Relaxed structures: Pnnm FeSe2(101) on I-42d CuGaSe2(101)

2 cells of FeSe2(101) on 2 of CuGaSe2(101), with [010] along [010]; the film is strained by +3.9% and −2.6% in the plane and −0.2% along its normal. The learned potential PET-MAD placed the film on the substrate, for up to three pairs of terminations. DFT then relaxed up to 6 Å on each side of the interface, with the rest of the substrate held and the rest of the film rigid, and the same atoms of each slab alone.

The interface (20 Cu, 32 Fe, 20 Ga and 104 Se atoms), relaxed in r2SCAN+rVV10:
176
Lattice="5.5943 0 0 0 12.3769 0 0 0 60.48" pbc="T T F"
Se 4.212 5.305 6.812
Se 1.415 11.493 6.812
Se 1.314 2.914 7.823
Se 4.111 9.103 7.823
Ga 2.404 0.838 8
Ga 5.201 7.027 8
Ga 2.785 4.657 8.597
Ga 5.582 10.845 8.597
Se 4.281 0.423 9.376
Se 1.484 6.612 9.376
Cu 0.112 2.336 9.816
Cu 2.91 8.524 9.816
Se 4.198 4.105 10.513
Se 1.401 10.294 10.513
Cu 5.562 5.978 11.129
Cu 2.765 12.167 11.129
Se 1.393 1.666 11.747
Se 4.191 7.855 11.747
Ga 2.797 3.527 12.388
Ga 0 9.715 12.388
Se 1.377 5.39 13.012
Se 4.174 11.579 13.012
Ga 0 1.065 13.636
Ga 2.797 7.253 13.636
Se 4.196 2.938 14.279
Se 1.399 9.126 14.279
Cu 0 4.791 14.883
Cu 2.797 10.98 14.883
Se 1.42 0.466 15.507
Se 4.217 6.654 15.507
Cu 2.797 2.329 16.131
Cu 0 8.518 16.131
Se 1.399 4.183 16.735
Se 4.196 10.371 16.735
Ga 2.797 6.055 17.379
Ga 0 12.244 17.379
Se 4.174 1.73 18.002
Se 1.377 7.919 18.002
Ga 0 3.593 18.626
Ga 2.797 9.782 18.626
Se 4.196 5.466 19.269
Se 1.399 11.655 19.269
Cu 2.797 1.131 19.874
Cu 0 7.32 19.874
Se 1.42 2.994 20.497
Se 4.217 9.183 20.497
Cu 2.797 4.858 21.121
Cu 0 11.046 21.121
Se 4.196 0.523 21.726
Se 1.399 6.711 21.726
Ga 0 2.396 22.369
Ga 2.797 8.584 22.369
Se 4.174 4.259 22.993
Se 1.377 10.447 22.993
Ga 0 6.122 23.616
Ga 2.797 12.31 23.616
Se 1.399 1.806 24.259
Se 4.196 7.995 24.259
Cu 2.797 3.66 24.864
Cu 0 9.848 24.864
Se 1.42 5.523 25.488
Se 4.217 11.711 25.488
Cu 2.816 7.371 26.117
Cu 0.082 1.133 26.174
Se 4.258 3.034 26.581
Se 1.42 9.217 26.735
Ga 2.783 11.122 27.342
Ga 0.019 4.884 27.353
Se 4.257 6.808 27.957
Se 1.341 0.514 28.135
Ga 2.836 2.403 28.43
Ga 0.084 8.648 28.688
Se 1.574 4.389 29.147
Se 4.252 10.546 29.21
Cu 2.618 6.506 29.564
Se 4.356 2.029 30.156
Cu 5.48 12.35 30.27
Cu 3.152 9.119 30.636
Cu 5.419 4.072 30.702
Se 1.192 7.952 30.712
Se 5.308 5.485 32.6
Se 5.402 11.821 32.629
Se 4.083 8.7 32.708
Se 4.032 2.506 32.935
Fe 0.515 7.725 33.197
Fe 0.47 1.549 33.435
Fe 3.404 10.823 33.378
Fe 3.373 4.634 33.466
Se 2.57 0.683 33.845
Se 1.278 3.792 33.835
Se 2.595 6.872 33.789
Se 1.299 9.97 33.805
Se 5.419 7.69 35.455
Se 4.086 10.803 35.523
Se 5.392 1.511 35.569
Se 4.077 4.627 35.564
Fe 3.337 0.601 36.131
Fe 0.541 3.72 36.123
Fe 3.345 6.827 36.094
Fe 0.549 9.907 36.083
Se 2.611 2.856 36.722
Se 1.272 5.964 36.695
Se 2.621 9.045 36.697
Se 1.271 12.126 36.717
Se 4.066 0.601 38.352
Se 5.419 3.694 38.354
Se 4.066 6.789 38.352
Se 5.419 9.882 38.354
Fe 3.344 2.838 38.955
Fe 0.545 5.93 38.954
Fe 3.344 9.026 38.955
Fe 0.545 12.119 38.954
Se 1.268 1.981 39.555
Se 2.622 5.077 39.555
Se 1.268 8.169 39.555
Se 2.622 11.266 39.555
Se 4.066 2.824 41.205
Se 5.419 5.917 41.206
Se 4.066 9.012 41.205
Se 5.419 12.105 41.206
Fe 0.545 1.965 41.807
Fe 3.344 5.061 41.807
Fe 0.545 8.153 41.807
Fe 3.344 11.249 41.807
Se 2.622 1.112 42.407
Se 1.268 4.204 42.407
Se 2.622 7.3 42.407
Se 1.268 10.392 42.407
Se 5.419 1.951 44.058
Se 4.066 5.046 44.057
Se 5.419 8.14 44.058
Se 4.066 11.235 44.057
Fe 3.344 1.095 44.66
Fe 0.545 4.188 44.659
Fe 3.344 7.284 44.66
Fe 0.545 10.376 44.659
Se 1.268 0.238 45.26
Se 2.622 3.335 45.259
Se 1.268 6.427 45.26
Se 2.622 9.523 45.259
Se 4.066 1.081 46.91
Se 5.419 4.174 46.911
Se 4.066 7.269 46.91
Se 5.419 10.363 46.911
Fe 0.545 0.222 47.512
Fe 3.344 3.318 47.512
Fe 0.545 6.411 47.512
Fe 3.344 9.507 47.512
Se 1.268 2.461 48.112
Se 2.622 5.558 48.112
Se 1.268 8.649 48.112
Se 2.622 11.746 48.112
Se 5.413 0.203 49.757
Se 4.072 3.297 49.756
Se 5.413 6.391 49.757
Se 4.072 9.485 49.756
Fe 0.547 2.43 50.361
Fe 3.344 5.527 50.361
Fe 0.547 8.619 50.361
Fe 3.344 11.715 50.361
Se 2.613 1.543 50.914
Se 1.278 4.634 50.913
Se 2.613 7.731 50.914
Se 1.278 10.822 50.913
Se 5.403 2.286 52.663
Se 4.081 5.38 52.663
Se 5.403 8.475 52.663
Se 4.081 11.568 52.663
Fe 3.269 1.464 53.045
Fe 0.622 4.559 53.043
Fe 3.269 7.653 53.045
Fe 0.622 10.747 53.043
Se 1.271 0.557 53.763
Se 2.617 3.656 53.762
Se 1.271 6.746 53.763
Se 2.617 9.844 53.762

The strained slab of Pnnm FeSe2(101) alone (32 Fe and 64 Se atoms), relaxed in r2SCAN+rVV10:
96
Lattice="5.5943 0 0 0 12.3769 0 0 0 34.56" pbc="T T F"
Se 4.142 2.54 6.754
Se 5.463 5.634 6.754
Se 4.142 8.729 6.754
Se 5.463 11.823 6.754
Fe 0.537 1.585 7.458
Fe 3.474 4.68 7.458
Fe 0.537 7.774 7.458
Fe 3.474 10.868 7.458
Se 2.665 0.767 7.846
Se 1.346 3.861 7.846
Se 2.664 6.956 7.846
Se 1.346 10.05 7.846
Se 5.462 1.556 9.585
Se 4.143 4.651 9.585
Se 5.462 7.745 9.584
Se 4.143 10.839 9.585
Fe 3.407 0.653 10.156
Fe 0.604 3.747 10.156
Fe 3.407 6.841 10.156
Fe 0.604 9.935 10.156
Se 2.675 2.891 10.753
Se 1.335 5.985 10.752
Se 2.675 9.08 10.753
Se 1.335 12.173 10.752
Se 4.126 0.631 12.399
Se 5.479 3.724 12.4
Se 4.126 6.819 12.399
Se 5.479 9.913 12.4
Fe 3.404 2.868 13.001
Fe 0.606 5.96 13
Fe 3.404 9.057 13.001
Fe 0.606 12.149 13
Se 1.328 2.011 13.601
Se 2.683 5.108 13.601
Se 1.328 8.199 13.601
Se 2.683 11.296 13.601
Se 4.126 2.854 15.251
Se 5.479 5.947 15.252
Se 4.126 9.042 15.251
Se 5.479 12.136 15.252
Fe 0.606 1.995 15.853
Fe 3.404 5.091 15.854
Fe 0.606 8.183 15.853
Fe 3.404 11.28 15.854
Se 2.683 1.142 16.453
Se 1.328 4.234 16.453
Se 2.683 7.331 16.453
Se 1.328 10.422 16.453
Se 5.479 1.982 18.105
Se 4.126 5.077 18.104
Se 5.479 8.17 18.105
Se 4.126 11.265 18.104
Fe 3.404 1.126 18.706
Fe 0.606 4.218 18.705
Fe 3.404 7.314 18.706
Fe 0.606 10.406 18.705
Se 1.328 0.268 19.306
Se 2.683 3.365 19.306
Se 1.328 6.457 19.306
Se 2.683 9.554 19.306
Se 4.126 1.111 20.956
Se 5.479 4.205 20.957
Se 4.126 7.3 20.956
Se 5.479 10.393 20.957
Fe 0.606 0.252 21.558
Fe 3.404 3.349 21.559
Fe 0.606 6.441 21.558
Fe 3.404 9.537 21.559
Se 1.328 2.491 22.158
Se 2.683 5.588 22.158
Se 1.328 8.68 22.158
Se 2.683 11.777 22.158
Se 5.474 0.233 23.803
Se 4.132 3.327 23.802
Se 5.474 6.421 23.803
Se 4.132 9.515 23.802
Fe 0.607 2.461 24.407
Fe 3.404 5.557 24.408
Fe 0.607 8.649 24.407
Fe 3.404 11.745 24.408
Se 2.673 1.573 24.96
Se 1.339 4.664 24.959
Se 2.673 7.762 24.96
Se 1.339 10.853 24.959
Se 5.463 2.317 26.709
Se 4.141 5.41 26.71
Se 5.463 8.505 26.709
Se 4.141 11.599 26.71
Fe 3.329 1.495 27.091
Fe 0.683 4.589 27.09
Fe 3.329 7.683 27.091
Fe 0.683 10.777 27.09
Se 1.332 0.588 27.809
Se 2.677 3.686 27.808
Se 1.332 6.776 27.809
Se 2.677 9.874 27.808

The interface (20 Cu, 32 Fe, 20 Ga and 104 Se atoms), relaxed in r2SCAN+rVV10:
176
Lattice="5.5943 0 0 0 12.3769 0 0 0 60.48" pbc="T T F"
Se 3.815 1.667 6.976
Se 1.018 7.855 6.976
Cu 5.514 0.382 7.666
Cu 2.717 6.571 7.666
Cu 5.272 2.949 8.262
Cu 2.475 9.137 8.262
Se 4.3 5.226 8.559
Se 1.503 11.415 8.559
Ga 2.882 1.01 9.068
Ga 0.085 7.199 9.068
Se 1.42 2.841 9.812
Se 4.217 9.029 9.812
Ga 2.802 4.752 10.409
Ga 0.004 10.941 10.409
Se 4.192 0.419 11.048
Se 1.395 6.607 11.048
Cu 5.589 2.265 11.651
Cu 2.792 8.454 11.651
Se 4.217 4.126 12.275
Se 1.42 10.314 12.275
Cu 0 5.989 12.898
Cu 2.797 12.177 12.898
Se 1.399 1.654 13.503
Se 4.196 7.842 13.503
Ga 2.797 3.527 14.146
Ga 0 9.715 14.146
Se 1.377 5.39 14.77
Se 4.174 11.579 14.77
Ga 0 1.065 15.393
Ga 2.797 7.253 15.393
Se 4.196 2.938 16.037
Se 1.399 9.126 16.037
Cu 0 4.791 16.641
Cu 2.797 10.98 16.641
Se 1.42 0.466 17.265
Se 4.217 6.654 17.265
Cu 2.797 2.329 17.889
Cu 0 8.518 17.889
Se 1.399 4.183 18.493
Se 4.196 10.371 18.493
Ga 2.797 6.055 19.136
Ga 0 12.244 19.136
Se 4.174 1.73 19.76
Se 1.377 7.919 19.76
Ga 0 3.593 20.384
Ga 2.797 9.782 20.384
Se 4.196 5.466 21.027
Se 1.399 11.655 21.027
Cu 2.797 1.131 21.631
Cu 0 7.32 21.631
Se 1.42 2.994 22.255
Se 4.217 9.183 22.255
Cu 2.797 4.858 22.879
Cu 0 11.046 22.879
Se 4.196 0.523 23.483
Se 1.399 6.711 23.483
Ga 0 2.396 24.126
Ga 2.797 8.584 24.126
Se 4.174 4.259 24.75
Se 1.377 10.447 24.75
Ga 0 6.122 25.374
Ga 2.797 12.31 25.374
Se 4.168 7.984 25.99
Se 1.359 1.75 26.093
Cu 5.421 9.924 26.487
Cu 2.898 3.522 26.668
Se 1.468 5.425 27.11
Se 4.206 11.777 27.321
Cu 2.646 7.396 27.755
Cu 0.163 1.126 28.213
Se 1.298 9.322 28.228
Se 4.213 2.941 28.601
Ga 0.006 4.861 28.958
Ga 2.717 11.168 29.17
Se 4.15 6.641 29.441
Ga 5.467 8.545 29.969
Se 1.591 0.653 30.132
Se 1.637 5.07 30.672
Se 3.335 9.426 30.719
Ga 2.957 2.848 30.798
Se 0.396 8.425 32.385
Se 4.644 11.678 32.374
Se 0.343 2.312 32.476
Se 4.633 5.274 32.502
Fe 1.077 0.123 33.047
Fe 3.914 3.171 33.04
Fe 1.071 6.111 32.994
Fe 3.954 9.457 33.012
Se 3.172 7.074 33.511
Se 3.192 0.93 33.588
Se 1.883 10.287 33.557
Se 1.827 3.966 33.663
Se 0.386 0.084 35.233
Se 0.391 6.276 35.23
Se 4.641 9.371 35.225
Se 4.635 3.174 35.285
Fe 3.909 7.141 35.819
Fe 1.118 10.246 35.816
Fe 3.916 0.966 35.851
Fe 1.113 4.047 35.872
Se 1.839 1.812 36.449
Se 3.185 4.914 36.447
Se 1.841 8.01 36.417
Se 3.195 11.096 36.437
Se 4.632 0.98 38.086
Se 0.391 4.075 38.087
Se 4.632 7.169 38.086
Se 0.391 10.264 38.087
Fe 1.111 1.839 38.687
Fe 3.91 4.931 38.688
Fe 1.111 8.028 38.687
Fe 3.91 11.12 38.688
Se 3.188 2.692 39.288
Se 1.834 5.789 39.288
Se 3.188 8.88 39.288
Se 1.834 11.977 39.288
Se 0.391 1.853 40.939
Se 4.632 4.946 40.938
Se 0.391 8.041 40.939
Se 4.632 11.134 40.938
Fe 3.91 2.708 41.541
Fe 1.111 5.805 41.54
Fe 3.91 8.897 41.541
Fe 1.111 11.993 41.54
Se 3.188 0.469 42.14
Se 1.834 3.566 42.14
Se 3.188 6.657 42.14
Se 1.834 9.754 42.14
Se 4.632 2.723 43.791
Se 0.391 5.818 43.792
Se 4.632 8.911 43.791
Se 0.391 12.007 43.792
Fe 3.91 0.485 44.393
Fe 1.111 3.582 44.392
Fe 3.91 6.674 44.393
Fe 1.111 9.77 44.392
Se 1.834 1.343 44.993
Se 3.188 4.434 44.993
Se 1.834 7.531 44.993
Se 3.188 10.623 44.993
Se 4.632 0.5 46.643
Se 0.391 3.595 46.644
Se 4.632 6.688 46.643
Se 0.391 9.784 46.644
Fe 1.111 1.359 47.245
Fe 3.91 4.451 47.246
Fe 1.111 7.547 47.245
Fe 3.91 10.639 47.246
Se 3.188 2.211 47.845
Se 1.834 5.308 47.845
Se 3.188 8.4 47.845
Se 1.834 11.497 47.845
Se 0.385 1.378 49.49
Se 4.638 4.473 49.489
Se 0.385 7.567 49.49
Se 4.638 10.661 49.489
Fe 3.91 2.243 50.095
Fe 1.113 5.339 50.094
Fe 3.91 8.431 50.095
Fe 1.113 11.527 50.094
Se 3.179 0.038 50.647
Se 1.844 3.135 50.646
Se 3.179 6.226 50.647
Se 1.844 9.324 50.646
Se 4.647 2.389 52.397
Se 0.375 5.483 52.396
Se 4.647 8.578 52.397
Se 0.375 11.671 52.396
Fe 3.835 0.116 52.778
Fe 1.188 3.21 52.777
Fe 3.835 6.305 52.778
Fe 1.188 9.399 52.777
Se 1.838 1.023 53.496
Se 3.183 4.114 53.495
Se 1.838 7.212 53.496
Se 3.183 10.302 53.495
